Relaxed crystal structures

BaMn2Bi2 (I4/mmm), relaxed in r2SCAN+rVV10:
{"group": "I4/mmm", "cell": {"a": 4.479, "c": 14.607}, "sites": [["Ba", "2a", 0, 0, 0], ["Mn", "4d", 0, 0.5, 0.25], ["Bi", "4e", 0, 0, 0.3679]]}

KMnBi (P4/nmm), relaxed in r2SCAN+rVV10:
{"group": "P4/nmm", "origin": 2, "cell": {"a": 4.719, "c": 8.254}, "sites": [["K", "2c", 0.25, 0.25, 0.6539], ["Mn", "2a", 0.75, 0.25, 0], ["Bi", "2c", 0.25, 0.25, 0.199]]}

NaMnBi (P4/nmm), relaxed in r2SCAN+rVV10:
{"group": "P4/nmm", "origin": 2, "cell": {"a": 4.504, "c": 7.599}, "sites": [["Na", "2c", 0.25, 0.25, 0.6568], ["Mn", "2a", 0.75, 0.25, 0], ["Bi", "2c", 0.25, 0.25, 0.2289]]}

BaMnBiF (P4/nmm), relaxed in r2SCAN+rVV10:
{"group": "P4/nmm", "origin": 2, "cell": {"a": 4.527, "c": 9.784}, "sites": [["Ba", "2c", 0.25, 0.25, 0.142], ["Mn", "2b", 0.75, 0.25, 0.5], ["Bi", "2c", 0.25, 0.25, 0.6741], ["F", "2a", 0.75, 0.25, 0]]}

LaMnBiO (P4/nmm), relaxed in r2SCAN+rVV10:
{"group": "P4/nmm", "origin": 2, "cell": {"a": 4.268, "c": 9.719}, "sites": [["La", "2c", 0.25, 0.25, 0.1158], ["Mn", "2b", 0.75, 0.25, 0.5], ["Bi", "2c", 0.25, 0.25, 0.6856], ["O", "2a", 0.75, 0.25, 0]]}

Li5Mn2BiP2 (I4/mmm), relaxed in r2SCAN+rVV10:
{"group": "I4/mmm", "cell": {"a": 4.189, "c": 19.24}, "sites": [["Bi", "2a", 0, 0, 0], ["Li", "2b", 0, 0, 0.5], ["Li", "8g", 0, 0.5, 0.1014], ["Mn", "4d", 0, 0.5, 0.25], ["P", "4e", 0, 0, 0.3196]]}

Na5Mn2BiP2 (Cmcm), relaxed in r2SCAN+rVV10:
{"group": "Cmcm", "cell": {"a": 5.654, "b": 31.133, "c": 5.654}, "sites": [["Mn", "8e", 0.248, 0, 0], ["P", "4c", 0, 0.0456, 0.25], ["P", "4c", 0, 0.455, 0.25], ["Na", "4c", 0, 0.9185, 0.25], ["Na", "4c", 0, 0.5758, 0.25], ["Na", "4c", 0, 0.1446, 0.25], ["Na", "4c", 0, 0.3555, 0.25], ["Na", "4c", 0, 0.25, 0.25], ["Bi", "4c", 0, 0.8125, 0.25]]}

Na3Mn3BiP2 (P4/nmm), relaxed in r2SCAN+rVV10:
{"group": "P4/nmm", "origin": 2, "cell": {"a": 4.186, "c": 21.325}, "sites": [["Mn", "2a", 0.75, 0.25, 0], ["Mn", "4f", 0.75, 0.25, 0.3443], ["Bi", "2c", 0.25, 0.25, 0.0862], ["P", "2c", 0.25, 0.25, 0.7187], ["P", "2c", 0.25, 0.25, 0.4068], ["Na", "2c", 0.25, 0.25, 0.8618], ["Na", "2c", 0.25, 0.25, 0.2348], ["Na", "2c", 0.25, 0.25, 0.5439]]}

Na3Mn3BiP2 (Pmmn), relaxed in r2SCAN+rVV10:
{"group": "Pmmn", "origin": 2, "cell": {"a": 12.527, "b": 4.175, "c": 7.138}, "sites": [["Bi", "2a", 0.25, 0.25, 0.2468], ["P", "4f", 0.584, 0.25, 0.1945], ["Mn", "2b", 0.25, 0.75, -0.009], ["Mn", "4f", 0.4231, 0.25, -0.0046], ["Na", "2a", 0.25, 0.25, 0.6737], ["Na", "4f", 0.5696, 0.25, 0.6332]]}

Na3Mn3BiP2 (C2/m), relaxed in r2SCAN+rVV10:
{"group": "C2/m", "cell": {"a": 17.817, "b": 5.949, "c": 7.092, "beta": 89.27}, "sites": [["Bi", "4i", 0.0829, 0, 0.248], ["P", "4i", 0.4124, 0, 0.1898], ["P", "4i", 0.7515, 0, 0.1955], ["Mn", "4g", 0, 0.2698, 0], ["Mn", "8j", 0.1712, 0.2602, 0.0001], ["Na", "4i", 0.0926, 0, 0.6792], ["Na", "4i", 0.4169, 0, 0.6221], ["Na", "4i", 0.7432, 0, 0.6347]]}

Na3Mn3BiP2 (C2/m), relaxed in r2SCAN+rVV10:
{"group": "C2/m", "cell": {"a": 17.748, "b": 5.946, "c": 9.237, "beta": 129.35}, "sites": [["Bi", "4i", 1.0004, 0, 0.2489], ["P", "4i", 0.6491, 0, 0.1928], ["P", "4i", 0.3093, 0, 0.1886], ["Mn", "4g", 0, 0.2688, 0], ["Mn", "8j", 0.1687, 0.259, 0], ["Na", "4i", 0.7893, 0, 0.6431], ["Na", "4i", 0.4598, 0, 0.6234], ["Na", "4i", 0.1491, 0, 0.6721]]}

Na3Mn3BiP2 (C2/m), relaxed in r2SCAN:
{"group": "C2/m", "cell": {"a": 17.929, "b": 5.986, "c": 7.13, "beta": 89.31}, "sites": [["Bi", "4i", 0.0829, 0, 0.2469], ["P", "4i", 0.4123, 0, 0.1879], ["P", "4i", 0.7517, 0, 0.1938], ["Mn", "4g", 0, 0.2704, 0], ["Mn", "8j", 0.1713, 0.2605, 0.0004], ["Na", "4i", 0.0925, 0, 0.6794], ["Na", "4i", 0.4167, 0, 0.6223], ["Na", "4i", 0.7434, 0, 0.6356]]}

LiMnBi (P4/nmm), relaxed in r2SCAN+rVV10:
{"group": "P4/nmm", "origin": 2, "cell": {"a": 4.323, "c": 7}, "sites": [["Li", "2c", 0.25, 0.25, 0.6773], ["Mn", "2a", 0.75, 0.25, 0], ["Bi", "2c", 0.25, 0.25, 0.2596]]}
